Relaxed structures from a DFT study of the reaction N-H* + MoO2Cl2 → N-MoO2Cl* + HCl (first ligand exchange) on GaN(10-10), with one NH2 on each top Ga and one H on each top N

They can include metastable forms and reference structures, such as a clean host or a free molecule. Learned potentials proposed many of the starting structures, and made any amorphous part.

A slab (ClGa48H35MoN60O2), relaxed in r2SCAN+rVV10 with the first 72 atoms held:
147
Lattice="10.8451 0 0 -4.9375 9.0948 0 0 0 30" pbc="T T F"
H 2.153 0.94 6
H 4.947 2.454 6.001
H 7.739 3.969 6
H -0.313 5.485 6.001
H 2.476 7.003 6
H 5.271 8.517 6.001
H 4.32 0.944 6.148
H 7.113 2.458 6.148
H -0.94 3.975 6.149
H 1.854 5.49 6.149
H 4.644 7.007 6.148
H -3.407 8.523 6.148
N 1.445 0.383 6.471
N 4.237 1.899 6.471
N 7.03 3.414 6.471
N -1.023 4.93 6.472
N 1.769 6.446 6.472
N 4.561 7.962 6.471
H 8.385 1.216 7.479
H 0.332 2.733 7.479
H 3.125 4.248 7.479
H 5.918 5.764 7.479
H -2.135 7.279 7.479
H 0.656 8.796 7.479
Ga 1.394 0.711 8.309
Ga 4.186 2.227 8.309
Ga 6.979 3.743 8.309
Ga -1.074 5.258 8.309
Ga 1.718 6.775 8.31
Ga 4.51 8.29 8.309
N 8.537 0.934 8.448
N 0.484 2.45 8.448
N 3.276 3.966 8.448
N 6.068 5.481 8.448
N -1.985 6.997 8.448
N 0.807 8.513 8.448
Ga 6.809 0.778 9.312
N 3.084 0.95 9.274
Ga -1.244 2.294 9.312
N 5.876 2.466 9.274
Ga 1.548 3.81 9.312
N 8.668 3.982 9.274
Ga 4.341 5.326 9.312
N 0.615 5.498 9.275
Ga -3.712 6.841 9.312
N 3.407 7.013 9.274
Ga -0.92 8.357 9.312
N 6.199 8.529 9.274
N 7.122 0.198 11.127
Ga 2.79 1.514 11.105
N -0.93 1.714 11.127
Ga 5.582 3.03 11.106
N 1.862 3.23 11.127
Ga 8.374 4.546 11.106
N 4.654 4.745 11.127
Ga 0.321 6.062 11.106
N -3.399 6.261 11.127
Ga 3.113 7.577 11.106
N -0.607 7.777 11.128
Ga 5.905 9.093 11.105
Ga 5.421 0.001 12.048
N 1.697 0.198 12.031
Ga 8.213 1.517 12.047
N 4.489 1.714 12.031
Ga 0.16 3.033 12.048
N 7.282 3.229 12.032
Ga 2.952 4.549 12.048
N -0.771 4.745 12.031
Ga 5.745 6.064 12.048
N 2.021 6.261 12.031
Ga -2.309 7.58 12.048
N 4.813 7.777 12.031
Ga 1.396 0.758 13.863
N 8.517 0.954 13.877
Ga 4.185 2.273 13.865
N 0.467 2.472 13.875
Ga 6.976 3.79 13.861
N 3.254 3.986 13.879
Ga -1.075 5.308 13.863
N 6.048 5.502 13.875
Ga 1.716 6.822 13.862
N -1.999 7.022 13.88
Ga 4.507 8.336 13.862
N 0.789 8.536 13.879
Ga 6.818 0.757 14.802
N 3.093 0.957 14.79
Ga -1.233 2.272 14.789
N 5.888 2.469 14.782
Ga 1.555 3.789 14.803
N 8.68 3.984 14.779
Ga 4.347 5.305 14.799
N 0.627 5.504 14.789
Ga -3.704 6.823 14.794
N 3.413 7.018 14.786
Ga -0.908 8.341 14.807
N 6.209 8.533 14.776
Ga -0.002 0.004 16.598
N 7.128 0.202 16.638
Ga 2.779 1.536 16.613
N -0.919 1.711 16.618
Ga 5.573 3.052 16.6
N 1.847 3.232 16.639
Ga 8.361 4.57 16.593
N 4.653 4.747 16.621
Ga 0.31 6.081 16.605
N -3.394 6.265 16.617
Ga 3.106 7.596 16.605
N -0.588 7.787 16.642
N 1.716 0.171 17.461
N 4.502 1.699 17.477
N 7.299 3.206 17.469
N -0.767 4.729 17.474
N 2.037 6.229 17.489
N 4.828 7.734 17.456
Ga 5.44 -0.001 17.602
Ga 8.252 1.507 17.561
Ga 0.158 3.013 17.578
Ga 2.986 4.5 17.594
Ga 5.778 6.027 17.589
Ga -2.284 7.549 17.585
H 1.491 0.383 18.439
H 4.28 2.073 18.409
H 7.094 3.521 18.423
H -0.998 5.094 18.407
H 4.704 8.062 18.415
H 1.889 6.523 18.453
N 3.347 3.834 19.309
N 6.087 5.394 19.331
N -1.936 6.937 19.328
N 8.497 1.044 19.376
N 0.232 2.554 19.43
N 0.882 8.872 19.436
H 4.258 4.147 19.642
H 7.06 5.526 19.594
H 7.586 0.646 19.676
H 1.19 2.372 19.724
H -1.085 7.365 19.681
H 1.117 7.975 19.841
H -0.051 3.358 19.984
H 2.674 4.047 20.037
H 5.558 5.898 20.038
H -2.668 7.231 19.971
O -4.611 8.893 19.957
H 5.159 0.218 20.066
Mo 9.867 0.697 20.649
O 4.09 8.69 21.62
Cl -0.486 2.236 22.331

A slab (ClGa48H35MoN60O2), relaxed in r2SCAN+rVV10 with the first 72 atoms held:
147
Lattice="10.8451 0 0 -4.9375 9.0948 0 0 0 30" pbc="T T F"
H 2.153 0.94 6
H 4.947 2.454 6.001
H 7.739 3.969 6
H -0.313 5.485 6.001
H 2.476 7.003 6
H 5.271 8.517 6.001
H 4.32 0.944 6.148
H 7.113 2.458 6.148
H -0.94 3.975 6.149
H 1.854 5.49 6.149
H 4.644 7.007 6.148
H -3.407 8.523 6.148
N 1.445 0.383 6.471
N 4.237 1.899 6.471
N 7.03 3.414 6.471
N -1.023 4.93 6.472
N 1.769 6.446 6.472
N 4.561 7.962 6.471
H 8.385 1.216 7.479
H 0.332 2.733 7.479
H 3.125 4.248 7.479
H 5.918 5.764 7.479
H -2.135 7.279 7.479
H 0.656 8.796 7.479
Ga 1.394 0.711 8.309
Ga 4.186 2.227 8.309
Ga 6.979 3.743 8.309
Ga -1.074 5.258 8.309
Ga 1.718 6.775 8.31
Ga 4.51 8.29 8.309
N 8.537 0.934 8.448
N 0.484 2.45 8.448
N 3.276 3.966 8.448
N 6.068 5.481 8.448
N -1.985 6.997 8.448
N 0.807 8.513 8.448
Ga 6.809 0.778 9.312
N 3.084 0.95 9.274
Ga -1.244 2.294 9.312
N 5.876 2.466 9.274
Ga 1.548 3.81 9.312
N 8.668 3.982 9.274
Ga 4.341 5.326 9.312
N 0.615 5.498 9.275
Ga -3.712 6.841 9.312
N 3.407 7.013 9.274
Ga -0.92 8.357 9.312
N 6.199 8.529 9.274
N 7.122 0.198 11.127
Ga 2.79 1.514 11.105
N -0.93 1.714 11.127
Ga 5.582 3.03 11.106
N 1.862 3.23 11.127
Ga 8.374 4.546 11.106
N 4.654 4.745 11.127
Ga 0.321 6.062 11.106
N -3.399 6.261 11.127
Ga 3.113 7.577 11.106
N -0.607 7.777 11.128
Ga 5.905 9.093 11.105
Ga 5.421 0.001 12.048
N 1.697 0.198 12.031
Ga 8.213 1.517 12.047
N 4.489 1.714 12.031
Ga 0.16 3.033 12.048
N 7.282 3.229 12.032
Ga 2.952 4.549 12.048
N -0.771 4.745 12.031
Ga 5.745 6.064 12.048
N 2.021 6.261 12.031
Ga -2.309 7.58 12.048
N 4.813 7.777 12.031
Ga 1.397 0.76 13.863
N 8.517 0.953 13.875
Ga 4.185 2.275 13.867
N 0.467 2.472 13.879
Ga 6.977 3.791 13.862
N 3.253 3.986 13.883
Ga -1.073 5.306 13.864
N 6.046 5.502 13.876
Ga 1.717 6.821 13.862
N -2.001 7.019 13.875
Ga 4.509 8.336 13.862
N 0.788 8.535 13.874
Ga 6.815 0.758 14.796
N 3.093 0.96 14.794
Ga 9.61 2.27 14.791
N 5.888 2.472 14.786
Ga 1.555 3.786 14.81
N 8.681 3.982 14.779
Ga 4.348 5.305 14.803
N 0.63 5.501 14.787
Ga -3.703 6.821 14.793
N 3.416 7.018 14.782
Ga -0.912 8.34 14.799
N -4.632 8.534 14.775
Ga 0.005 0.001 16.599
N 7.114 0.205 16.626
Ga 2.783 1.528 16.621
N -0.924 1.703 16.62
Ga 5.577 3.047 16.606
Ga 8.362 4.569 16.594
N 4.647 4.738 16.632
Ga 0.31 6.087 16.602
N 7.441 6.257 16.613
Ga 3.101 7.603 16.599
N -0.604 7.784 16.622
N 1.847 3.222 16.657
N 4.832 7.736 17.444
N 1.725 0.159 17.478
N 4.507 1.701 17.488
N 7.308 3.2 17.481
N -0.762 4.726 17.466
N 2.034 6.245 17.479
Ga 8.243 1.487 17.56
Ga 0.144 3.011 17.578
Ga 2.966 4.519 17.594
Ga 5.762 6.023 17.586
Ga -2.285 7.524 17.591
Ga 0.485 9.073 17.592
H 4.314 2.076 18.424
H 7.164 3.551 18.433
H -0.948 5.123 18.398
H 1.887 6.577 18.435
H 4.687 8.058 18.402
H 1.488 0.363 18.454
N 8.432 0.892 19.349
N 6.139 5.474 19.339
N -1.886 6.832 19.293
N 0.131 2.524 19.428
N 3.275 3.924 19.355
N 0.84 8.584 19.376
H 7.605 0.311 19.571
H -2.656 6.232 19.591
H 5.564 4.71 19.677
H 0.342 7.742 19.653
H 1.033 2.195 19.761
H 2.419 3.623 19.807
H -0.075 3.339 20
H 3.635 4.66 19.954
H 6.073 6.221 20.024
H -1.813 7.548 20.009
O -4.624 8.901 20.004
H 5.513 0.194 20.057
Mo 9.787 0.627 20.664
O 4.054 8.57 21.607
Cl -0.672 2.209 22.323

A slab (ClGa48H35MoN60O2), relaxed in r2SCAN+rVV10 with the first 72 atoms held:
147
Lattice="10.8451 0 0 -4.9375 9.0948 0 0 0 30" pbc="T T F"
H 2.153 0.94 6
H 4.947 2.454 6.001
H 7.739 3.969 6
H -0.313 5.485 6.001
H 2.476 7.002 6
H 5.27 8.517 6.001
H 4.32 0.944 6.148
H 7.113 2.458 6.148
H -0.94 3.975 6.149
H 1.854 5.49 6.149
H 4.644 7.007 6.148
H -3.407 8.523 6.148
N 1.445 0.383 6.471
N 4.237 1.899 6.471
N 7.03 3.414 6.471
N -1.023 4.93 6.472
N 1.769 6.446 6.472
N 4.561 7.962 6.471
H 8.385 1.216 7.479
H 0.332 2.733 7.479
H 3.125 4.248 7.479
H 5.918 5.764 7.479
H -2.136 7.279 7.479
H 0.656 8.796 7.479
Ga 1.394 0.711 8.309
Ga 4.186 2.227 8.309
Ga 6.978 3.742 8.309
Ga -1.074 5.258 8.31
Ga 1.718 6.775 8.31
Ga 4.51 8.29 8.309
N 8.537 0.934 8.448
N 0.484 2.45 8.448
N 3.276 3.966 8.448
N 6.068 5.481 8.448
N -1.985 6.997 8.448
N 0.807 8.513 8.448
Ga 6.809 0.778 9.312
N 3.084 0.95 9.274
Ga -1.244 2.294 9.312
N 5.876 2.466 9.274
Ga 1.548 3.81 9.312
N 8.668 3.982 9.274
Ga 4.341 5.326 9.312
N 0.615 5.498 9.275
Ga -3.712 6.842 9.312
N 3.407 7.013 9.274
Ga -0.92 8.357 9.312
N 6.199 8.529 9.274
N 7.122 0.198 11.128
Ga 2.79 1.514 11.105
N -0.93 1.714 11.127
Ga 5.582 3.03 11.106
N 1.862 3.23 11.127
Ga 8.374 4.546 11.106
N 4.654 4.746 11.127
Ga 0.321 6.062 11.106
N -3.399 6.261 11.127
Ga 3.113 7.577 11.106
N -0.607 7.777 11.128
Ga 5.905 9.093 11.105
Ga 5.421 0.001 12.048
N 1.697 0.198 12.031
Ga 8.213 1.517 12.047
N 4.49 1.714 12.031
Ga 0.16 3.033 12.048
N 7.282 3.229 12.032
Ga 2.952 4.549 12.048
N -0.771 4.745 12.031
Ga 5.744 6.064 12.048
N 2.021 6.261 12.031
Ga -2.309 7.58 12.048
N 4.813 7.777 12.031
Ga 1.397 0.761 13.862
N 8.515 0.952 13.878
Ga 4.188 2.275 13.864
N 0.464 2.471 13.88
Ga 6.975 3.79 13.862
N 3.253 3.984 13.877
Ga -1.072 5.306 13.862
N 6.044 5.502 13.876
Ga 1.718 6.824 13.86
N -2.001 7.02 13.875
Ga 4.509 8.336 13.864
N 0.791 8.538 13.881
Ga 6.819 0.758 14.81
N 3.095 0.96 14.789
Ga 9.607 2.265 14.793
N 5.888 2.469 14.788
Ga 1.557 3.788 14.802
N 8.681 3.98 14.775
Ga 4.342 5.305 14.801
N 0.631 5.502 14.781
Ga 7.139 6.823 14.791
N 3.413 7.021 14.783
Ga -0.912 8.341 14.801
N -4.631 8.539 14.779
Ga 2.789 1.526 16.613
N 9.911 1.697 16.633
Ga 5.567 3.048 16.606
N 1.846 3.217 16.642
Ga 8.356 4.574 16.582
N 4.63 4.73 16.621
Ga 0.317 6.097 16.594
N 7.435 6.26 16.609
Ga 3.1 7.595 16.608
N -0.605 7.788 16.625
Ga 5.908 9.088 16.606
N 7.127 0.211 16.654
N -0.766 4.743 17.445
N 4.824 7.731 17.436
N 1.726 0.162 17.478
N 4.509 1.691 17.495
Ga 0.14 3.029 17.54
N 7.299 3.214 17.479
N 2.034 6.236 17.484
Ga 8.231 1.507 17.583
Ga 2.953 4.51 17.608
Ga 5.751 6.013 17.574
Ga -2.291 7.521 17.591
Ga 0.491 9.062 17.612
H 4.326 2.062 18.435
H 7.12 3.62 18.406
H -0.944 5.109 18.389
H 1.863 6.607 18.425
H 4.763 8.01 18.423
H 1.603 0.428 18.457
N 3.273 3.868 19.341
N 6.088 5.364 19.304
N -1.939 6.865 19.316
N 0.869 8.438 19.346
N 0.112 2.615 19.39
N 8.512 1.163 19.487
H 5.37 4.696 19.582
H -2.665 6.2 19.58
H 0.184 7.733 19.617
H 8.024 0.303 19.749
H 2.617 3.159 19.663
H 8.027 1.903 19.993
H 0.152 3.457 19.967
H 6.076 6.105 19.999
H -1.974 7.594 20.025
O 5.572 8.532 19.956
H 5.744 0.057 20.066
H 3.299 4.573 20.07
Mo -0.272 1.083 20.492
Cl 2.036 0.926 21.114
O 9.855 1.4 21.989

A slab (ClGa48H35MoN60O2), relaxed in r2SCAN+rVV10 with the first 72 atoms held:
147
Lattice="10.8451 0 0 -4.9375 9.0948 0 0 0 30" pbc="T T F"
H 2.153 0.94 6
H 4.947 2.454 6.001
H 7.739 3.969 6
H -0.313 5.485 6.001
H 2.476 7.002 6
H 5.27 8.517 6.001
H 4.32 0.944 6.148
H 7.113 2.458 6.148
H -0.94 3.975 6.149
H 1.854 5.49 6.149
H 4.644 7.007 6.148
H -3.407 8.523 6.148
N 1.445 0.383 6.471
N 4.237 1.899 6.471
N 7.03 3.414 6.471
N -1.023 4.93 6.472
N 1.769 6.446 6.472
N 4.561 7.962 6.471
H 8.385 1.216 7.479
H 0.332 2.733 7.479
H 3.125 4.248 7.479
H 5.918 5.764 7.479
H -2.136 7.279 7.479
H 0.656 8.796 7.479
Ga 1.394 0.711 8.309
Ga 4.186 2.227 8.309
Ga 6.978 3.742 8.309
Ga -1.074 5.258 8.31
Ga 1.718 6.775 8.31
Ga 4.51 8.29 8.309
N 8.537 0.934 8.448
N 0.484 2.45 8.448
N 3.276 3.966 8.448
N 6.068 5.481 8.448
N -1.985 6.997 8.448
N 0.807 8.513 8.448
Ga 6.809 0.778 9.312
N 3.084 0.95 9.274
Ga -1.244 2.294 9.312
N 5.876 2.466 9.274
Ga 1.548 3.81 9.312
N 8.668 3.982 9.274
Ga 4.341 5.326 9.312
N 0.615 5.498 9.275
Ga -3.712 6.842 9.312
N 3.407 7.013 9.274
Ga -0.92 8.357 9.312
N 6.199 8.529 9.274
N 7.122 0.198 11.128
Ga 2.79 1.514 11.105
N -0.93 1.714 11.127
Ga 5.582 3.03 11.106
N 1.862 3.23 11.127
Ga 8.374 4.546 11.106
N 4.654 4.746 11.127
Ga 0.321 6.062 11.106
N -3.399 6.261 11.127
Ga 3.113 7.577 11.106
N -0.607 7.777 11.128
Ga 5.905 9.093 11.105
Ga 5.421 0.001 12.048
N 1.697 0.198 12.031
Ga 8.213 1.517 12.047
N 4.49 1.714 12.031
Ga 0.16 3.033 12.048
N 7.282 3.229 12.032
Ga 2.952 4.549 12.048
N -0.771 4.745 12.031
Ga 5.744 6.064 12.048
N 2.021 6.261 12.031
Ga -2.309 7.58 12.048
N 4.813 7.777 12.031
Ga 1.394 0.759 13.861
N 8.519 0.955 13.876
Ga 4.184 2.275 13.861
N 0.461 2.47 13.879
Ga 6.98 3.792 13.863
N 3.254 3.987 13.875
Ga -1.074 5.306 13.865
N 6.052 5.505 13.879
Ga 1.714 6.821 13.862
N -2.003 7.019 13.88
Ga 4.511 8.337 13.864
N 0.788 8.534 13.875
Ga 6.818 0.755 14.791
N 3.095 0.953 14.778
Ga 9.607 2.271 14.803
N 5.889 2.468 14.777
Ga 1.551 3.793 14.8
N -2.164 3.986 14.789
Ga 4.346 5.307 14.794
N 0.623 5.507 14.79
Ga -3.7 6.821 14.807
N 3.416 7.019 14.776
Ga -0.91 8.336 14.801
N -4.631 8.535 14.786
Ga -0.009 0.016 16.605
N 7.117 0.187 16.622
Ga 2.779 1.539 16.593
N 9.892 1.703 16.642
Ga 5.568 3.059 16.589
N 1.852 3.227 16.619
Ga -2.472 4.562 16.609
N 4.652 4.75 16.618
Ga 0.313 6.079 16.617
N -3.387 6.261 16.641
Ga 3.104 7.579 16.599
N -0.6 7.784 16.634
N 4.831 7.751 17.444
N 1.725 0.166 17.481
N 4.501 1.7 17.46
N 7.285 3.216 17.47
N -0.746 4.705 17.478
N 2.034 6.222 17.474
Ga 8.187 1.489 17.566
Ga 0.18 2.972 17.594
Ga 2.976 4.505 17.588
Ga 5.762 6.031 17.583
Ga -2.282 7.542 17.605
Ga 0.498 9.085 17.574
H 1.542 0.534 18.418
H 4.27 2.048 18.397
H 7.076 3.542 18.42
H -0.87 5.007 18.445
H 1.969 6.541 18.445
H 4.642 8.003 18.415
N 3.297 3.815 19.309
N 8.33 1.112 19.417
N 0.362 2.497 19.388
N 6.007 5.488 19.364
N -1.811 7.05 19.362
N 0.835 8.785 19.43
H 4.253 4.008 19.598
H 0.041 1.586 19.689
H -2.146 6.156 19.702
H 0.33 7.943 19.716
H 1.278 2.656 19.792
H 6.766 6.005 19.798
H 5.294 0.427 19.944
H 8.956 1.787 19.859
H 5.187 5.74 19.914
O 3.172 7.248 19.926
H 2.722 4.249 20.027
H -2.04 7.724 20.085
Mo 2.973 8.797 20.655
O 4.301 8.997 21.685
Cl 1.374 9.028 22.339
